Relaxed structures: Pnma Co2Si(001) on C2/m HgCdO2(11-1)

4 cells of Co2Si(001) on 3 of HgCdO2(11-1), with [010] along [011]; the film is strained by +3.5% and −4.9% in the plane and +0.7% along its normal. The learned potential PET-MAD placed the film on the substrate, for up to three pairs of terminations. DFT then relaxed up to 6 Å on each side of the interface, with the rest of the substrate held and the rest of the film rigid, and the same atoms of each slab alone.

The interface (24 Cd, 64 Co, 24 Hg, 48 O and 32 Si atoms), relaxed in r2SCAN+rVV10:
192
Lattice="3.1272 6.6349 0 -7.2888 6.6349 0 0 0 50.4" pbc="T T F"
O -5.101 5.25 7.396
O -1.629 5.25 7.396
O 1.843 5.25 7.396
Hg -5.25 7.175 7.768
Hg -1.778 7.175 7.768
Hg 1.694 7.175 7.768
Cd -3.352 3.952 7.894
Cd 0.12 3.952 7.894
Cd -3.696 10.587 7.894
O -1.594 2.471 8.201
O -5.411 9.106 8.201
O -1.939 9.106 8.201
O -3.344 4.143 10.168
O 0.128 4.143 10.168
O -3.689 10.778 10.168
Cd -1.611 2.713 10.563
Hg -3.518 6.043 10.638
Hg -0.046 6.043 10.638
Cd -5.427 9.348 10.563
Cd -1.955 9.348 10.563
Hg -3.863 12.678 10.638
O 0.124 1.307 11.105
O -3.693 7.942 11.105
O -0.221 7.942 11.105
O -1.609 3.066 12.839
O -5.426 9.7 12.839
O -1.954 9.7 12.839
Cd 0.129 1.651 13.402
Hg -5.252 4.968 13.402
Hg -1.779 4.968 13.402
Hg 1.692 4.968 13.402
Cd -3.688 8.286 13.402
Cd -0.216 8.286 13.402
O -5.422 6.871 13.966
O -1.95 6.871 13.966
O 1.522 6.871 13.966
O 0.136 2.072 15.672
O -3.681 8.707 15.672
O -0.209 8.707 15.672
Hg -3.507 3.974 16.235
Hg -0.035 3.974 16.235
Cd -5.415 7.292 16.235
Cd -1.943 7.292 16.235
Cd 1.529 7.292 16.235
Hg -3.852 10.609 16.235
O -3.677 5.877 16.798
O -0.205 5.877 16.798
O -4.022 12.512 16.798
O -5.408 7.713 18.504
O -1.936 7.713 18.504
O 1.536 7.713 18.504
Hg -1.762 2.981 19.068
Cd -3.671 6.298 19.068
Cd -0.198 6.298 19.068
Hg -5.579 9.616 19.068
Hg -2.107 9.616 19.068
Cd -4.015 12.933 19.068
O -1.933 4.883 19.631
O 1.539 4.883 19.631
O -2.277 11.518 19.631
O -7.136 6.72 21.337
O -3.664 6.72 21.337
O -0.192 6.72 21.337
Hg -0.017 1.987 21.9
Cd -5.398 5.305 21.9
Cd -1.926 5.305 21.9
Cd 1.546 5.305 21.9
Hg -3.834 8.622 21.9
Hg -0.362 8.622 21.9
O -3.66 3.89 22.464
O -0.188 3.89 22.464
O -4.005 10.525 22.464
O -5.348 5.663 24.142
O -1.94 5.706 24.166
O 1.548 5.71 24.157
Cd -3.98 10.881 24.635
Cd -0.21 4.336 24.698
Cd -3.642 4.27 24.751
Hg -5.573 7.514 24.767
Hg 1.395 7.564 24.834
Hg -2.083 7.55 24.868
O -5.785 9.424 25.26
O -1.889 2.826 25.408
O -2.246 9.44 25.437
O -3.951 11.452 26.723
O -0.162 4.913 26.921
O -3.585 4.842 26.975
Cd 1.488 3.538 27.305
Cd -1.912 3.608 27.518
Cd -2.26 10.351 27.532
Hg 2.965 6.416 27.997
Hg -3.493 6.758 28.163
Hg 0.135 6.264 28.581
O -1.342 8.855 28.949
O -4.387 9.735 28.889
O -0.553 2.644 28.957
Co -1.17 1.124 29.864
Co -3.093 8.705 29.982
Co -0.055 3.997 30.121
Co -4.37 5.781 30.317
Si -0.593 8.424 30.353
Si -5.096 9.969 30.383
Si -2.21 5.032 30.501
Si -6.563 6.643 30.466
Co -0.305 6.28 31.128
Co -3.141 11.142 31.224
Co -1.931 2.902 31.28
Co 1.909 5.372 31.441
Co -4.775 7.869 31.354
Co 0.379 2.087 31.592
Co -2.5 7.039 31.622
Co -4.037 3.824 31.658
Si 1.646 7.457 32.252
Si -2.732 9.129 32.304
Si 0.134 4.161 32.407
Si -4.328 5.836 32.562
Co -6.547 6.536 32.74
Co -0.502 8.244 32.685
Co -4.887 9.906 32.713
Co -1.965 4.933 32.77
Co -1.222 2.7 33.599
Co 0.352 6.071 33.572
Co -4.066 7.759 33.64
Co -2.579 10.997 33.614
Si -3.349 3.498 33.888
Si -1.794 6.825 33.907
Si -6.241 8.462 33.87
Si -4.728 11.783 33.885
Co 0.801 3.899 34.696
Co -3.61 5.567 34.726
Co 2.356 7.217 34.701
Co -2.051 8.894 34.695
Co -1.392 4.734 35.128
Co -5.83 6.404 35.107
Co 0.157 8.059 35.104
Co -4.27 9.721 35.131
Si -1.155 2.67 35.934
Si 0.408 5.988 35.934
Si -4.018 7.646 35.934
Si -2.454 10.964 35.934
Co -3.442 3.564 36.208
Co -1.878 6.882 36.208
Co -6.304 8.541 36.208
Co -4.741 11.858 36.208
Co 0.192 4.094 37.124
Co -4.234 5.753 37.124
Co 1.756 7.411 37.124
Co -2.67 9.07 37.124
Si -2.098 4.988 37.398
Si -6.525 6.647 37.398
Si -0.535 8.305 37.398
Si -4.961 9.964 37.398
Co -1.87 2.916 38.193
Co -0.306 6.233 38.193
Co -4.732 7.892 38.193
Co -3.169 11.209 38.193
Co 0.342 2.088 38.603
Co -4.084 3.747 38.603
Co 1.906 5.406 38.603
Co -2.521 7.064 38.603
Si 0.136 4.153 39.44
Si -4.29 5.812 39.44
Si 1.7 7.47 39.44
Si -2.727 9.129 39.44
Co -2.01 4.915 39.714
Co -6.436 6.574 39.714
Co -0.446 8.233 39.714
Co -4.873 9.892 39.714
Co -1.224 2.74 40.569
Co 0.34 6.057 40.569
Co -4.087 7.716 40.569
Co -2.523 11.033 40.569
Si -3.409 3.518 40.82
Si -1.845 6.835 40.82
Si -6.271 8.494 40.82
Si -4.708 11.812 40.82
Co 0.798 3.913 41.753
Co -3.629 5.572 41.753
Co 2.361 7.23 41.753
Co -2.065 8.889 41.753
Co -1.379 4.759 42.089
Co -5.805 6.418 42.089
Co 0.185 8.076 42.089
Co -4.241 9.735 42.089
Si -1.03 2.645 42.883
Si 0.534 5.963 42.883
Si -3.892 7.621 42.883
Si -2.329 10.939 42.883
Co -3.283 3.521 43.026
Co -1.72 6.838 43.026
Co -6.146 8.497 43.026
Co -4.582 11.815 43.026

The strained slab of Pnma Co2Si(001) alone (64 Co and 32 Si atoms), relaxed in r2SCAN+rVV10:
96
Lattice="3.1272 6.6349 0 -7.2888 6.6349 0 0 0 25.92" pbc="T T F"
Co 0.106 4.109 6.543
Co -4.32 5.767 6.543
Co 1.67 7.426 6.543
Co -2.756 9.085 6.543
Si -2.143 4.996 6.698
Si -6.569 6.654 6.698
Si -0.579 8.313 6.698
Si -5.005 9.972 6.698
Co -1.849 2.89 7.512
Co -0.285 6.207 7.512
Co -4.712 7.866 7.512
Co -3.148 11.183 7.512
Co 0.405 2.064 7.82
Co -4.021 3.723 7.82
Co 1.969 5.381 7.82
Co -2.457 7.04 7.82
Si 0.144 4.124 8.755
Si -4.282 5.783 8.755
Si 1.708 7.442 8.755
Si -2.718 9.1 8.755
Co -2.028 4.902 9.025
Co -6.454 6.561 9.025
Co -0.464 8.219 9.025
Co -4.89 9.878 9.025
Co -1.244 2.721 9.902
Co 0.32 6.038 9.902
Co -4.106 7.697 9.902
Co -2.543 11.014 9.902
Si -3.39 3.49 10.165
Si -1.826 6.807 10.165
Si -6.252 8.466 10.165
Si -4.689 11.783 10.165
Co 0.806 3.893 11.009
Co -3.62 5.552 11.009
Co 2.37 7.211 11.008
Co -2.056 8.87 11.009
Co -1.404 4.733 11.415
Co -5.83 6.392 11.415
Co 0.16 8.051 11.415
Co -4.266 9.709 11.415
Si -1.153 2.659 12.229
Si 0.41 5.976 12.229
Si -4.016 7.635 12.229
Si -2.452 10.953 12.229
Co -3.44 3.553 12.502
Co -1.876 6.871 12.502
Co -6.302 8.529 12.502
Co -4.739 11.847 12.502
Co 0.194 4.083 13.419
Co -4.232 5.741 13.419
Co 1.758 7.4 13.419
Co -2.668 9.059 13.419
Si -2.096 4.977 13.693
Si -6.523 6.636 13.693
Si -0.533 8.294 13.693
Si -4.959 9.953 13.693
Co -1.868 2.905 14.488
Co -0.304 6.222 14.488
Co -4.731 7.881 14.488
Co -3.167 11.198 14.488
Co 0.344 2.077 14.897
Co -4.082 3.736 14.897
Co 1.908 5.394 14.897
Co -2.518 7.053 14.897
Si 0.138 4.142 15.734
Si -4.288 5.801 15.734
Si 1.702 7.459 15.734
Si -2.725 9.118 15.734
Co -2.008 4.904 16.009
Co -6.434 6.563 16.009
Co -0.445 8.222 16.009
Co -4.871 9.88 16.009
Co -1.222 2.728 16.864
Co 0.342 6.046 16.864
Co -4.085 7.705 16.864
Co -2.521 11.022 16.864
Si -3.407 3.507 17.115
Si -1.843 6.824 17.115
Si -6.269 8.483 17.115
Si -4.706 11.8 17.115
Co 0.8 3.902 18.047
Co -3.627 5.56 18.047
Co 2.363 7.219 18.047
Co -2.063 8.878 18.047
Co -1.377 4.748 18.384
Co -5.803 6.407 18.384
Co 0.187 8.065 18.384
Co -4.239 9.724 18.384
Si -1.028 2.634 19.178
Si 0.536 5.951 19.178
Si -3.89 7.61 19.178
Si -2.327 10.928 19.178
Co -3.281 3.51 19.32
Co -1.718 6.827 19.32
Co -6.144 8.486 19.32
Co -4.58 11.803 19.32
